Relaxed crystal structures

FeVMoO7 (R-3), relaxed in r2SCAN+U:
{"group": "R-3", "cell": {"a": 5.338, "c": 42.517}, "sites": [["Fe", "6c", 0, 0, 0.7436], ["V", "6c", 0, 0, 0.0415], ["Mo", "6c", 0, 0, 0.4558], ["O", "3a", 0, 0, 0], ["O", "3b", 0, 0, 0.5], ["O", "18f", 0.7386, 0.6754, 0.0549], ["O", "18f", 0.5977, 0.0044, 0.1093]]}

FeVMoO7 (Cc), relaxed in r2SCAN+U:
{"group": "Cc", "cell": {"a": 8.66, "b": 10.336, "c": 9.01, "beta": 108.89}, "sites": [["Fe", "4a", 0.005, 0.842, 0.7553], ["V", "4a", 0.8446, 0.1386, 0.8329], ["Mo", "4a", 0.1564, 0.1428, 0.6967], ["O", "4a", 0.8526, 0.985, 0.7778], ["O", "4a", 0.1708, 0.9798, 0.7515], ["O", "4a", 0.9992, 0.2181, 0.7628], ["O", "4a", 0.6599, 0.2055, 0.7487], ["O", "4a", 0.3463, 0.215, 0.7873], ["O", "4a", 0.9058, 0.1524, 0.0292], ["O", "4a", 0.1051, 0.1544, 0.4941]]}

FeVMoO7 (P63), relaxed in r2SCAN+U:
{"group": "P6_3", "cell": {"a": 5.328, "c": 14.174}, "sites": [["Fe", "2a", 0, 0, 0], ["V", "2b", "1/3", "2/3", 0.1109], ["Mo", "2b", "1/3", "2/3", 0.3684], ["O", "2b", "1/3", "2/3", 0.2398], ["O", "6c", 0.0747, 0.3409, 0.0728], ["O", "6c", 0.9344, 0.6714, 0.9094]]}

FeCrVO7 (Cc), relaxed in r2SCAN+U:
{"group": "Cc", "cell": {"a": 8.418, "b": 10.214, "c": 8.808, "beta": 108.19}, "sites": [["Fe", "4a", 0.005, 0.8405, 0.7553], ["V", "4a", 0.8517, 0.1373, 0.8287], ["Cr", "4a", 0.1649, 0.1385, 0.6928], ["O", "4a", 0.8523, 0.9784, 0.7815], ["O", "4a", 0.1723, 0.9855, 0.743], ["O", "4a", 0.0109, 0.2097, 0.7518], ["O", "4a", 0.6645, 0.207, 0.7435], ["O", "4a", 0.3441, 0.2065, 0.7851], ["O", "4a", 0.9109, 0.157, 0.0269], ["O", "4a", 0.12, 0.1537, 0.5014]]}

FeCrVO7 (P-1), relaxed in r2SCAN+U:
{"group": "P-1", "cell": {"a": 5.487, "b": 6.678, "c": 7.672, "alpha": 94.73, "beta": 90.49, "gamma": 100.46}, "sites": [["Fe", "2i", 0.8256, 0.3083, 0.404], ["V", "2i", 0.3093, 0.2359, 0.6744], ["Cr", "2i", 0.299, 0.2185, 0.1199], ["O", "2i", 0.1084, 0.3753, 0.5807], ["O", "2i", 0.5885, 0.3041, 0.5925], ["O", "2i", 0.2084, 0.9895, 0.6183], ["O", "2i", 0.325, 0.2829, 0.907], ["O", "2i", 0.5616, 0.3122, 0.2274], ["O", "2i", 0.0754, 0.3162, 0.2122], ["O", "2i", 0.2421, 0.98, 0.1255]]}

FeVMoO7 (R3), relaxed in PBE+U:
{"group": "R3", "cell": {"a": 5.519, "c": 21.455}, "sites": [["Fe", "3a", 0, 0, 0], ["V", "3a", 0, 0, 0.407], ["Mo", "3a", 0, 0, 0.5783], ["O", "3a", 0, 0, 0.4928], ["O", "9b", 0.1043, 0.3406, 0.0484], ["O", "9b", 0.9041, 0.6699, 0.9391]]}
